Relaxed structures from a DFT study of a free-standing (100) film of 6 cation layers cut from polar orthorhombic (Pca21) ZrO2; polar axis c, with 1 × (O added as a peroxide) on each face per 26 Å² cell

They can include metastable forms, forms that only their symmetry keeps from distorting, and reference structures, such as a clean host or a free molecule. Many lattices were held, and may come from another functional. Learned potentials proposed many of the starting structures, and made any amorphous part.

A film (26 O and 12 Zr atoms), relaxed in r2SCAN+rVV10:
38
Lattice="5.0622 0 0 0 5.0847 0 0 0 29.5" pbc="T T F"
O 3.063 2.974 7.016
O 2.002 1.92 7.067
O 5.05 0.024 7.294
Zr 1.304 3.776 8.022
Zr 3.786 1.275 8.235
O 4.977 2.765 9.007
O 2.419 5.03 9.174
O 2.511 2.496 9.673
O 4.827 0.346 9.97
Zr 3.74 3.802 10.66
Zr 1.311 1.297 10.879
O 0.297 2.985 11.572
O 2.67 0.026 11.892
O 2.694 2.571 12.284
O 0.28 0.464 12.645
Zr 1.345 3.829 13.284
Zr 3.736 1.289 13.566
O 4.777 3.026 14.192
O 2.382 0.034 14.578
O 2.382 2.577 14.922
O 4.778 0.484 15.308
Zr 3.736 3.831 15.934
Zr 1.345 1.287 16.216
O 0.281 3.007 16.855
O 2.695 0.03 17.216
O 2.671 2.568 17.608
O 0.298 0.444 17.929
Zr 1.312 3.84 18.621
Zr 3.741 1.26 18.84
O 4.828 2.889 19.53
O 2.512 5.039 19.827
O 2.42 2.488 20.326
O 4.979 0.224 20.493
Zr 3.788 3.818 21.264
Zr 1.305 1.235 21.479
O 5.052 2.568 22.206
O 2.004 4.463 22.434
O 3.065 0.433 22.484

A film (26 O and 12 Zr atoms), relaxed in r2SCAN+rVV10:
38
Lattice="5.0622 0 0 0 5.0847 0 0 0 29.1" pbc="T T F"
O 0.495 0.664 6.992
O 4.5 4.693 6.992
O 2.497 2.678 7.073
Zr 3.748 1.422 8.025
Zr 1.248 3.935 8.025
O 2.498 0.136 9.006
O 5.029 2.679 9.003
O 5.029 0.137 9.616
O 2.498 2.678 9.632
Zr 1.226 1.401 10.628
Zr 3.769 3.956 10.628
O 2.499 0.138 11.649
O 5.03 2.68 11.646
O 5.03 0.137 12.217
O 2.499 2.68 12.226
Zr 3.759 1.406 13.244
Zr 1.231 3.947 13.244
O 2.497 0.133 14.272
O 5.028 2.675 14.268
O 5.028 0.133 14.828
O 2.497 2.675 14.832
Zr 1.229 1.404 15.855
Zr 3.763 3.946 15.855
O 2.499 0.136 16.883
O 5.031 2.678 16.873
O 5.031 0.136 17.451
O 2.5 2.679 17.454
Zr 3.758 1.4 18.471
Zr 1.239 3.955 18.471
O 2.499 0.135 19.483
O 5.03 2.677 19.468
O 5.03 0.135 20.093
O 2.499 2.677 20.097
Zr 1.218 1.421 21.075
Zr 3.78 3.934 21.075
O 5.031 2.677 22.026
O 3.028 0.663 22.108
O 1.971 4.692 22.108
